Relaxed surfaces of Pb4AsP3 (R-3)

Miller indices refer to the conventional cell with roughly a = 9.1 Å, c = 22.4 Å. A slab's termination, or an adsorbate's site, needn't be the most stable one. Unless it was free, the lattice is the bulk crystal's, which may come from another functional.

A (0001) slab (4 As, 12 P and 16 Pb atoms), relaxed in r2SCAN+rVV10:
32
Lattice="8.8893 0 0 -4.4446 7.6984 0 0 0 26.9528" pbc="T T F"
As 0 0 6.606
Pb 0 5.132 7.805
Pb 2.156 1.199 7.885
Pb 6.773 1.268 7.885
Pb 4.404 5.232 7.885
P 0.866 3.071 9.374
P -2.218 5.413 9.374
P 1.352 6.913 9.374
P -0.857 2.039 10.17
P 3.107 5.937 10.17
P -2.25 7.421 10.17
Pb 4.491 0.144 11.562
Pb 2.323 3.737 11.562
Pb 6.519 3.818 11.562
Pb 0 0 11.797
As 0 5.132 12.285
As 0 5.132 14.668
Pb 4.445 2.566 15.156
Pb -0.047 2.423 15.39
Pb 2.37 6.447 15.39
Pb -2.323 6.528 15.39
P 5.301 0.527 16.783
P 2.25 2.844 16.783
P 5.783 4.328 16.783
P -1.352 3.351 17.579
P 2.218 4.852 17.579
P -0.866 7.193 17.579
Pb 6.561 1.298 19.067
Pb 2.288 1.368 19.067
Pb 4.485 5.033 19.067
Pb 0 5.132 19.148
As 4.445 2.566 20.347

A (01-12) slab (4 As, 12 P and 16 Pb atoms), relaxed in r2SCAN+rVV10:
32
Lattice="8.8893 0 0 0 9.0539 0 0 0 27.208" pbc="T T F"
Pb 6.345 2.286 7.119
Pb 2.155 2.965 7.078
As 0.017 1.307 7.746
P 8.522 3.666 7.719
P 5.827 2.441 9.81
P 2.346 3.471 9.775
Pb 8.844 4.773 10.182
Pb 4.621 4.816 10.32
Pb 4.499 0.138 10.394
Pb 0.023 0.299 10.382
P 2.293 1.633 10.943
P 7.596 2.537 11.064
As 4.474 3.873 12.924
P 5.337 0.282 12.983
Pb 2.095 2.544 13.505
Pb 2.11 7.228 13.547
Pb 6.78 2.478 13.661
Pb 6.794 7.162 13.703
P 3.552 0.37 14.225
As 4.416 5.833 14.284
P 1.294 7.17 16.144
P 6.597 8.073 16.265
Pb 8.866 0.353 16.826
Pb 4.39 0.515 16.814
Pb 4.268 4.89 16.888
Pb 0.045 4.934 17.026
P 6.543 6.235 17.433
P 3.062 7.265 17.398
P 0.368 6.041 19.489
As 8.872 8.399 19.462
Pb 6.735 6.741 20.13
Pb 2.545 7.421 20.089

A (10-17) slab (8 As, 24 P and 32 Pb atoms), relaxed in r2SCAN+rVV10 with the first 28 atoms held:
64
Lattice="8.8893 0 0 -4.4446 19.4498 0 0 0 27.9413" pbc="T T F"
P -2.236 13.234 11.74
Pb -0.046 7.512 11.752
Pb -2.353 17.099 11.817
Pb 2.307 17.173 11.848
Pb 4.445 7.326 11.875
P 3.105 14.623 12.317
P 1.34 13.407 12.672
Pb 4.445 1.255 13.114
Pb 2.138 10.858 13.141
Pb 0.046 1.069 13.237
Pb -2.092 10.932 13.172
P -2.208 14.797 13.249
As 0 3.833 13.596
P -0.868 18.201 13.802
P 0.868 16.94 14.139
As 4.445 11.858 14.346
P 6.653 0.894 14.692
Pb 4.399 14.622 14.704
Pb 2.307 4.833 14.8
Pb 6.536 4.759 14.77
Pb 0 14.436 14.827
P 3.105 2.283 15.269
P 1.34 1.067 15.624
Pb 0 8.364 16.067
Pb -2.307 17.968 16.093
Pb 2.353 18.041 16.124
P 6.681 2.457 16.201
Pb 4.491 8.179 16.19
As 4.464 9.272 7.129
Pb 0.036 6.776 7.207
Pb 4.641 6.508 7.27
P -0.853 4.191 7.575
P 1.212 4.156 7.837
Pb 2.317 9.892 8.743
P 2.407 6.067 8.807
Pb 6.547 10.088 8.791
P -1.333 7.617 9.386
P 5.827 6.36 9.704
Pb 6.703 3.822 9.98
Pb 4.443 13.571 10.18
Pb 2.39 3.74 10.286
P 2.226 7.663 10.287
Pb 0.042 13.535 10.297
As -0.009 16.29 10.619
P 3.564 11.074 10.857
P 5.301 9.83 11.196
As 0.046 4.752 11.389
As 4.443 10.907 16.52
P -0.871 5.856 16.772
P 0.874 4.617 17.097
As 0.015 18.797 17.376
Pb 4.403 2.105 17.641
P 2.225 8.013 17.64
Pb 0.003 2.12 17.756
P -1.326 9.384 18.262
Pb -2.535 11.822 18.336
Pb 2.876 11.972 18.491
P 5.759 8.237 18.579
Pb 2.262 5.75 19.142
Pb 6.792 5.805 19.201
P 2.203 9.487 19.232
Pb 4.599 9.768 20.468
Pb -0.078 9.064 20.696
As 0.094 6.304 20.795

A (10-17) slab (8 As, 24 P and 32 Pb atoms), relaxed in r2SCAN+rVV10 with the first 28 atoms held:
64
Lattice="8.8893 0 0 -4.4446 19.4498 0 0 0 27.9413" pbc="T T F"
P -2.236 13.234 11.74
Pb -0.046 7.512 11.752
Pb -2.353 17.099 11.817
Pb 2.307 17.173 11.848
Pb 4.445 7.326 11.875
P 3.105 14.623 12.317
P 1.34 13.407 12.672
Pb 4.445 1.255 13.114
Pb 2.138 10.858 13.141
Pb 0.046 1.069 13.237
Pb -2.092 10.932 13.172
P -2.208 14.797 13.249
As 0 3.833 13.596
P -0.868 18.201 13.802
P 0.868 16.94 14.139
As 4.445 11.858 14.346
P 6.653 0.894 14.692
Pb 4.399 14.622 14.704
Pb 2.307 4.833 14.8
Pb 6.536 4.759 14.77
Pb 0 14.436 14.827
P 3.105 2.283 15.269
P 1.34 1.067 15.624
Pb 0 8.364 16.067
Pb -2.307 17.968 16.093
Pb 2.353 18.041 16.124
P 6.681 2.457 16.201
Pb 4.491 8.179 16.19
As 4.42 9.335 7.15
Pb 0.065 6.776 7.194
Pb 4.66 6.58 7.265
P -0.751 4.166 7.553
P 1.308 4.185 7.893
P 2.429 6.142 8.804
Pb 2.244 9.97 8.753
Pb 6.523 10.068 8.795
P -1.311 7.614 9.374
P 5.847 6.362 9.704
Pb 6.773 3.833 9.93
Pb 4.439 13.574 10.182
Pb 2.5 3.851 10.338
P 2.231 7.726 10.294
Pb 0.041 13.561 10.293
As -0.01 16.325 10.572
P 3.562 11.077 10.859
P 5.299 9.832 11.196
As 0.087 4.743 11.388
As 4.443 10.907 16.521
P -0.88 5.87 16.772
P 0.871 4.63 17.087
As 0.012 18.805 17.376
Pb 4.402 2.117 17.648
P 2.224 8.01 17.64
Pb 0.011 2.132 17.756
P -1.358 9.364 18.261
Pb -2.525 11.817 18.335
Pb 2.883 11.972 18.499
P 5.753 8.18 18.576
Pb 2.277 5.73 19.139
Pb 6.719 5.693 19.167
P 2.204 9.488 19.223
Pb 4.614 9.731 20.455
As 0.042 6.235 20.74
Pb -0.087 8.97 20.659

A (10-11) slab (4 As, 12 P and 16 Pb atoms), relaxed in r2SCAN+rVV10 with the first 12 atoms held:
32
Lattice="8.8893 0 0 -4.4446 7.8878 0 0 0 27.6343" pbc="T T F"
Pb 2.092 6.683 11.004
Pb -0.046 2.879 11.064
Pb -2.138 6.709 11.08
P 5.313 4.839 12.425
P 3.576 5.927 13.145
Pb 4.491 -0.001 14.505
Pb 2.138 4.058 14.49
Pb 0 0.215 14.563
Pb -2.092 4.084 14.565
P -2.236 6.682 15.339
As 4.445 3.819 16.037
P 1.34 6.099 16.087
Pb 1.474 2.119 6.671
Pb 6.973 1.963 6.918
Pb -0.23 5.026 7.044
Pb 4.5 5.414 7.198
P 2.19 4.289 8.042
P 5.793 3.607 8.748
As -0.013 1.289 8.814
P -1.341 4.66 9.482
As 4.46 6.907 9.527
P 2.201 4.082 10.212
Pb 4.429 2.679 10.95
As 4.449 1.555 16.818
P 3.1 7.18 16.767
P -2.313 6.596 17.52
Pb 0.014 5.015 18.241
Pb 2.139 1.304 18.342
Pb 6.699 1.264 18.423
Pb 4.326 5.368 18.357
P 1.021 7.104 19.768
P -1.049 7.258 19.786
